Relaxed structures from a DFT study of the surface groups on fluorinated wurtzite ZnO(0001), with 5.6 bridging F per nm²

They can include metastable forms, forms that only their symmetry keeps from distorting, and reference structures, such as a clean host or a free molecule. Many lattices were held, and may come from another functional. Learned potentials proposed many of the starting structures, and made any amorphous part.

A slab (6 F, 6 H, 48 O and 48 Zn atoms), relaxed in r2SCAN+rVV10 with the first 54 atoms held:
108
Lattice="11.174 0 0 -5.587 9.677 0 0 0 21" pbc="T T F"
H 0.863 1.576 4.75
H 6.45 1.576 4.75
H 0.863 4.802 4.75
H 6.45 4.801 4.75
H 0.863 8.027 4.75
H 6.45 8.027 4.75
O 0.86 1.577 5.714
O 6.447 1.577 5.714
O 3.672 3.197 5.747
O 9.259 3.197 5.747
O 0.86 4.803 5.714
O 6.447 4.803 5.714
O -1.915 6.423 5.747
O 3.672 6.423 5.747
O 0.86 8.028 5.714
O 6.447 8.029 5.714
O -1.915 9.648 5.747
O 3.672 9.649 5.747
Zn 4.475 1.585 6.342
Zn 10.062 1.585 6.342
Zn -1.112 4.81 6.342
Zn 4.475 4.81 6.342
Zn -1.112 8.036 6.342
Zn 4.475 8.036 6.342
Zn 1.898 3.19 6.375
Zn 7.486 3.19 6.375
Zn -3.688 6.416 6.375
Zn 1.898 6.416 6.375
Zn -3.688 9.642 6.375
Zn 1.898 9.642 6.375
O 4.606 1.587 8.336
O 10.193 1.587 8.336
O 1.751 3.179 8.309
O 7.339 3.179 8.309
O -0.981 4.812 8.336
O 4.606 4.812 8.336
O 1.752 6.405 8.309
O 7.339 6.405 8.309
O -0.981 8.038 8.336
O 4.606 8.038 8.336
O -3.836 9.63 8.309
O 1.752 9.63 8.309
Zn 3.638 3.2 8.916
Zn 9.225 3.2 8.916
Zn -1.949 6.425 8.916
Zn 3.638 6.425 8.916
Zn -1.949 9.651 8.916
Zn 3.638 9.651 8.916
Zn 0.864 1.565 9.022
Zn 6.451 1.565 9.022
Zn 0.864 4.791 9.022
Zn 6.451 4.79 9.022
Zn 0.864 8.016 9.022
Zn 6.451 8.016 9.022
O 3.576 3.194 10.882
O 9.163 3.193 10.882
O -2.011 6.419 10.882
O 3.576 6.419 10.882
O -2.011 9.645 10.882
O 3.576 9.645 10.882
O 0.88 1.576 10.987
O 6.467 1.576 10.987
O 0.88 4.802 10.987
O 6.467 4.802 10.987
O 0.88 8.028 10.987
O 6.467 8.028 10.987
Zn 4.55 1.581 11.44
Zn 10.137 1.58 11.44
Zn -1.037 4.806 11.44
Zn 4.55 4.806 11.44
Zn -1.037 8.032 11.44
Zn 4.55 8.032 11.44
Zn 1.774 3.189 11.72
Zn 7.361 3.189 11.72
Zn 1.774 6.415 11.72
Zn 7.361 6.415 11.72
Zn -3.813 9.64 11.72
Zn 1.774 9.64 11.72
O 4.523 1.572 13.374
O 10.11 1.572 13.374
O -1.065 4.797 13.374
O 4.523 4.797 13.374
O -1.064 8.023 13.374
O 4.523 8.023 13.374
O 1.793 3.178 13.731
O 7.38 3.178 13.731
O 1.793 6.404 13.73
O 7.379 6.404 13.73
O -3.795 9.63 13.73
O 1.793 9.629 13.73
Zn 3.709 3.185 14.065
Zn 9.296 3.184 14.065
Zn -1.879 6.41 14.063
Zn 3.709 6.41 14.064
Zn -1.878 9.637 14.063
Zn 3.709 9.636 14.064
Zn 0.677 1.563 14.312
Zn 6.264 1.562 14.312
Zn 0.677 4.788 14.312
Zn 6.264 4.788 14.312
Zn 0.677 8.014 14.312
Zn 6.264 8.014 14.313
F -0.299 3.181 15.408
F 5.288 3.183 15.408
F -0.298 6.407 15.407
F 5.288 6.408 15.407
F -0.298 9.634 15.407
F 5.288 9.633 15.407

A slab (6 F, 6 H, 48 O and 48 Zn atoms), relaxed in rev-vdW-DF2 with the first 54 atoms held:
108
Lattice="11.174 0 0 -5.587 9.677 0 0 0 21" pbc="T T F"
H 0.863 1.576 4.75
H 6.45 1.576 4.75
H 0.863 4.802 4.75
H 6.45 4.801 4.75
H 0.863 8.027 4.75
H 6.45 8.027 4.75
O 0.86 1.577 5.714
O 6.447 1.577 5.714
O 3.672 3.197 5.747
O 9.259 3.197 5.747
O 0.86 4.803 5.714
O 6.447 4.803 5.714
O -1.915 6.423 5.747
O 3.672 6.423 5.747
O 0.86 8.028 5.714
O 6.447 8.029 5.714
O -1.915 9.648 5.747
O 3.672 9.649 5.747
Zn 4.475 1.585 6.342
Zn 10.062 1.585 6.342
Zn -1.112 4.81 6.342
Zn 4.475 4.81 6.342
Zn -1.112 8.036 6.342
Zn 4.475 8.036 6.342
Zn 1.898 3.19 6.375
Zn 7.486 3.19 6.375
Zn -3.688 6.416 6.375
Zn 1.898 6.416 6.375
Zn -3.688 9.642 6.375
Zn 1.898 9.642 6.375
O 4.606 1.587 8.336
O 10.193 1.587 8.336
O 1.751 3.179 8.309
O 7.339 3.179 8.309
O -0.981 4.812 8.336
O 4.606 4.812 8.336
O 1.752 6.405 8.309
O 7.339 6.405 8.309
O -0.981 8.038 8.336
O 4.606 8.038 8.336
O -3.836 9.63 8.309
O 1.752 9.63 8.309
Zn 3.638 3.2 8.916
Zn 9.225 3.2 8.916
Zn -1.949 6.425 8.916
Zn 3.638 6.425 8.916
Zn -1.949 9.651 8.916
Zn 3.638 9.651 8.916
Zn 0.864 1.565 9.022
Zn 6.451 1.565 9.022
Zn 0.864 4.791 9.022
Zn 6.451 4.79 9.022
Zn 0.864 8.016 9.022
Zn 6.451 8.016 9.022
O 3.586 3.192 10.9
O 9.173 3.192 10.9
O -2.001 6.418 10.901
O 3.586 6.418 10.9
O -2.001 9.644 10.9
O 3.586 9.644 10.9
O 0.885 1.575 11.002
O 6.472 1.575 11.002
O 0.885 4.8 11.002
O 6.472 4.8 11.002
O 0.885 8.026 11.002
O 6.472 8.026 11.002
Zn 4.556 1.58 11.492
Zn 10.143 1.58 11.492
Zn -1.031 4.805 11.492
Zn 4.556 4.805 11.492
Zn -1.031 8.031 11.492
Zn 4.556 8.031 11.492
Zn 1.782 3.188 11.751
Zn 7.369 3.188 11.751
Zn 1.782 6.413 11.751
Zn 7.369 6.413 11.751
Zn -3.805 9.639 11.751
Zn 1.782 9.639 11.751
O 4.534 1.579 13.437
O 10.121 1.578 13.437
O -1.053 4.804 13.438
O 4.534 4.804 13.437
O -1.053 8.03 13.438
O 4.534 8.03 13.437
O 1.797 3.19 13.781
O 7.383 3.189 13.781
O 1.797 6.415 13.78
O 7.383 6.415 13.781
O -3.791 9.641 13.78
O 1.797 9.64 13.78
Zn 3.712 3.191 14.15
Zn 9.299 3.191 14.149
Zn -1.875 6.417 14.149
Zn 3.712 6.417 14.149
Zn -1.875 9.643 14.149
Zn 3.712 9.642 14.149
Zn 0.693 1.577 14.388
Zn 6.28 1.577 14.388
Zn 0.693 4.803 14.388
Zn 6.28 4.802 14.388
Zn 0.693 8.028 14.388
Zn 6.28 8.028 14.389
F -0.294 3.191 15.513
F 5.293 3.192 15.513
F -0.293 6.417 15.513
F 5.293 6.418 15.513
F -0.294 9.644 15.513
F 5.293 9.642 15.513

A slab (6 F, 6 H, 48 O and 48 Zn atoms), relaxed in PBEsol with the first 54 atoms held:
108
Lattice="11.174 0 0 -5.587 9.677 0 0 0 21" pbc="T T F"
H 0.863 1.576 4.75
H 6.45 1.576 4.75
H 0.863 4.802 4.75
H 6.45 4.801 4.75
H 0.863 8.027 4.75
H 6.45 8.027 4.75
O 0.86 1.577 5.714
O 6.447 1.577 5.714
O 3.672 3.197 5.747
O 9.259 3.197 5.747
O 0.86 4.803 5.714
O 6.447 4.803 5.714
O -1.915 6.423 5.747
O 3.672 6.423 5.747
O 0.86 8.028 5.714
O 6.447 8.029 5.714
O -1.915 9.648 5.747
O 3.672 9.649 5.747
Zn 4.475 1.585 6.342
Zn 10.062 1.585 6.342
Zn -1.112 4.81 6.342
Zn 4.475 4.81 6.342
Zn -1.112 8.036 6.342
Zn 4.475 8.036 6.342
Zn 1.898 3.19 6.375
Zn 7.486 3.19 6.375
Zn -3.688 6.416 6.375
Zn 1.898 6.416 6.375
Zn -3.688 9.642 6.375
Zn 1.898 9.642 6.375
O 4.606 1.587 8.336
O 10.193 1.587 8.336
O 1.751 3.179 8.309
O 7.339 3.179 8.309
O -0.981 4.812 8.336
O 4.606 4.812 8.336
O 1.752 6.405 8.309
O 7.339 6.405 8.309
O -0.981 8.038 8.336
O 4.606 8.038 8.336
O -3.836 9.63 8.309
O 1.752 9.63 8.309
Zn 3.638 3.2 8.916
Zn 9.225 3.2 8.916
Zn -1.949 6.425 8.916
Zn 3.638 6.425 8.916
Zn -1.949 9.651 8.916
Zn 3.638 9.651 8.916
Zn 0.864 1.565 9.022
Zn 6.451 1.565 9.022
Zn 0.864 4.791 9.022
Zn 6.451 4.79 9.022
Zn 0.864 8.016 9.022
Zn 6.451 8.016 9.022
O 3.584 3.193 10.882
O 9.171 3.192 10.882
O -2.003 6.418 10.882
O 3.584 6.418 10.882
O -2.003 9.644 10.882
O 3.584 9.644 10.882
O 0.886 1.575 10.985
O 6.472 1.575 10.985
O 0.885 4.801 10.985
O 6.473 4.8 10.985
O 0.885 8.026 10.985
O 6.473 8.026 10.985
Zn 4.556 1.58 11.443
Zn 10.143 1.58 11.443
Zn -1.031 4.805 11.443
Zn 4.556 4.805 11.443
Zn -1.031 8.031 11.443
Zn 4.556 8.031 11.443
Zn 1.782 3.188 11.717
Zn 7.369 3.188 11.717
Zn 1.782 6.413 11.717
Zn 7.369 6.413 11.717
Zn -3.805 9.639 11.717
Zn 1.782 9.639 11.717
O 4.527 1.579 13.375
O 10.115 1.578 13.375
O -1.06 4.803 13.376
O 4.528 4.804 13.375
O -1.059 8.029 13.376
O 4.528 8.029 13.375
O 1.8 3.19 13.728
O 7.387 3.189 13.728
O 1.8 6.415 13.728
O 7.387 6.415 13.728
O -3.787 9.641 13.728
O 1.8 9.64 13.728
Zn 3.714 3.191 14.062
Zn 9.301 3.19 14.062
Zn -1.873 6.416 14.06
Zn 3.714 6.417 14.061
Zn -1.873 9.643 14.06
Zn 3.714 9.642 14.061
Zn 0.686 1.577 14.3
Zn 6.272 1.576 14.301
Zn 0.685 4.803 14.301
Zn 6.273 4.802 14.3
Zn 0.686 8.028 14.3
Zn 6.272 8.028 14.301
F -0.292 3.19 15.406
F 5.294 3.192 15.406
F -0.291 6.416 15.405
F 5.295 6.417 15.406
F -0.291 9.644 15.405
F 5.295 9.642 15.406
